Relaxed structures: Ni(001) on CaCO3(10−14) (calcite structure)

The metal film is strained to fit the substrate, and the learned potential PET-MAD placed it. DFT then relaxed the substrate's upper half and the film's two nearest planes, with the rest of the film rigid.

The substrate's slab alone (12 C, 12 Ca and 36 O atoms), relaxed in r2SCAN+rVV10:
60
Lattice="-6.8274 -4.2417 0 5.2706 -8.4835 0 0 0 25.6402" pbc="T T F"
O -0.38 -8.112 5.501
O 3.876 -7.35 5.5
O -3.015 -3.87 5.501
O 1.241 -3.108 5.5
O -3.488 -9.5 6.097
O 1.256 -9.523 6.095
O -6.123 -5.259 6.097
O -1.379 -5.281 6.095
C -2.728 -10.549 6.181
C 0.654 -8.376 6.18
C -5.363 -6.307 6.181
C -1.981 -4.134 6.18
Ca 3.62 -9.492 6.256
Ca -2.414 -7.395 6.257
Ca 0.985 -5.25 6.256
Ca -5.049 -3.153 6.257
O -1.699 -10.497 6.98
O 1.159 -7.477 6.979
O -4.334 -6.256 6.98
O -1.476 -3.235 6.979
O 3.626 -8.748 8.45
O 0.991 -4.506 8.45
O -1.745 -7.721 8.451
O -4.381 -3.479 8.451
Ca -1.796 -9.934 9.227
O 0.55 -9.902 9.227
Ca 1.618 -7.813 9.227
C -1.407 -6.753 9.227
Ca -4.431 -5.693 9.227
O -2.085 -5.661 9.227
O 2.686 -5.724 9.227
C 2.007 -4.632 9.227
Ca -1.017 -3.572 9.227
C -4.042 -2.511 9.227
O 0.05 -1.483 9.227
C -0.628 -0.39 9.227
O -1.842 -12.149 10.003
O -4.486 -7.905 10.003
O -0.386 -6.874 10
O -3.026 -2.641 10.004
O -1.881 -9.265 11.465
O 2.154 -8.162 11.462
O -4.524 -5.219 11.49
O -0.601 -3.908 11.48
C -0.835 -9.3 12.242
Ca -3.842 -8.218 12.192
Ca -0.374 -6.138 12.199
Ca -6.431 -4.02 12.196
Ca -3.037 -1.901 12.195
O -0.129 -10.392 12.27
C 2.623 -7.237 12.251
O 1.982 -6.109 12.315
C -3.512 -5.107 12.31
C -0.087 -3.03 12.298
O -2.723 -6.129 12.441
O -0.67 -1.876 12.396
O -0.523 -8.3 12.948
O 3.662 -7.448 12.937
O -3.344 -4.037 12.964
O 0.935 -3.325 12.98

The substrate's slab alone (12 C, 12 Ca and 36 O atoms), relaxed in r2SCAN+rVV10:
60
Lattice="-6.8274 -4.2417 0 5.2706 -8.4835 0 0 0 25.6402" pbc="T T F"
O -0.38 -8.112 5.501
O 3.876 -7.35 5.5
O -3.015 -3.87 5.501
O 1.241 -3.108 5.5
O -3.488 -9.5 6.097
O 1.256 -9.523 6.095
O -6.123 -5.259 6.097
O -1.379 -5.281 6.095
C -2.728 -10.549 6.181
C 0.654 -8.376 6.18
C -5.363 -6.307 6.181
C -1.981 -4.134 6.18
Ca 3.62 -9.492 6.256
Ca -2.414 -7.395 6.257
Ca 0.985 -5.25 6.256
Ca -5.049 -3.153 6.257
O -1.699 -10.497 6.98
O 1.159 -7.477 6.979
O -4.334 -6.256 6.98
O -1.476 -3.235 6.979
O 3.626 -8.748 8.45
O 0.991 -4.506 8.45
O -1.745 -7.721 8.451
O -4.381 -3.479 8.451
Ca -1.796 -9.934 9.227
O 0.55 -9.902 9.227
Ca 1.618 -7.813 9.227
C -1.407 -6.753 9.227
Ca -4.431 -5.693 9.227
O -2.085 -5.661 9.227
O 2.686 -5.724 9.227
C 2.007 -4.632 9.227
Ca -1.017 -3.572 9.227
C -4.042 -2.511 9.227
O 0.05 -1.483 9.227
C -0.628 -0.39 9.227
O -1.847 -12.148 10.005
O -4.482 -7.907 10.005
O -0.389 -6.879 10.004
O -3.024 -2.637 10.004
O -1.884 -9.367 11.474
O 2.095 -8.16 11.468
O -4.519 -5.125 11.474
O -0.54 -3.918 11.468
Ca -1.18 -12.484 12.196
Ca -3.816 -8.242 12.196
Ca -0.382 -6.143 12.198
Ca -3.017 -1.901 12.198
C -0.853 -9.327 12.272
C 2.587 -7.261 12.274
C -3.489 -5.085 12.272
C -0.048 -3.02 12.274
O -0.101 -10.383 12.351
O -2.736 -6.141 12.351
O 1.981 -6.115 12.354
O -0.654 -1.874 12.354
O -0.617 -8.289 12.955
O 3.614 -7.523 12.965
O -3.252 -4.047 12.955
O 0.979 -3.281 12.965

The strained film alone (52 Ni atoms), relaxed in r2SCAN+rVV10:
52
Lattice="-6.8274 -4.2417 0 5.2706 -8.4835 0 0 0 25.6402" pbc="T T F"
Ni -1.772 -11.243 15.235
Ni -0.076 -9.286 15.235
Ni 3.36 -8.959 15.235
Ni -1.818 -7.654 15.235
Ni 1.619 -7.328 15.235
Ni -3.559 -6.023 15.235
Ni -0.122 -5.696 15.235
Ni 3.314 -5.37 15.235
Ni -5.301 -4.391 15.235
Ni -1.864 -4.065 15.235
Ni 1.573 -3.739 15.235
Ni -3.606 -2.433 15.235
Ni -0.169 -2.107 15.235
Ni -0.053 -11.08 16.871
Ni -1.795 -9.449 16.871
Ni 1.642 -9.123 16.871
Ni -3.536 -7.817 16.871
Ni -0.099 -7.491 16.871
Ni 3.337 -7.165 16.871
Ni -5.277 -6.186 16.871
Ni -1.841 -5.86 16.871
Ni 1.596 -5.533 16.871
Ni -3.582 -4.228 16.871
Ni -0.145 -3.902 16.871
Ni -1.887 -2.271 16.871
Ni -0.192 -0.313 16.871
Ni -1.772 -11.245 18.606
Ni -0.077 -9.287 18.606
Ni 3.36 -8.961 18.606
Ni -1.819 -7.655 18.606
Ni 1.618 -7.329 18.606
Ni -3.56 -6.024 18.606
Ni -0.123 -5.698 18.606
Ni 3.314 -5.371 18.606
Ni -5.302 -4.393 18.606
Ni -1.865 -4.066 18.606
Ni 1.572 -3.74 18.606
Ni -3.606 -2.435 18.606
Ni -0.17 -2.109 18.606
Ni -0.054 -11.082 20.339
Ni -1.796 -9.45 20.339
Ni 1.641 -9.124 20.339
Ni -3.537 -7.819 20.339
Ni -0.1 -7.492 20.339
Ni 3.336 -7.166 20.339
Ni -5.279 -6.187 20.339
Ni -1.842 -5.861 20.339
Ni 1.595 -5.535 20.339
Ni -3.583 -4.229 20.339
Ni -0.147 -3.903 20.339
Ni -1.888 -2.272 20.339
Ni -0.193 -0.314 20.339
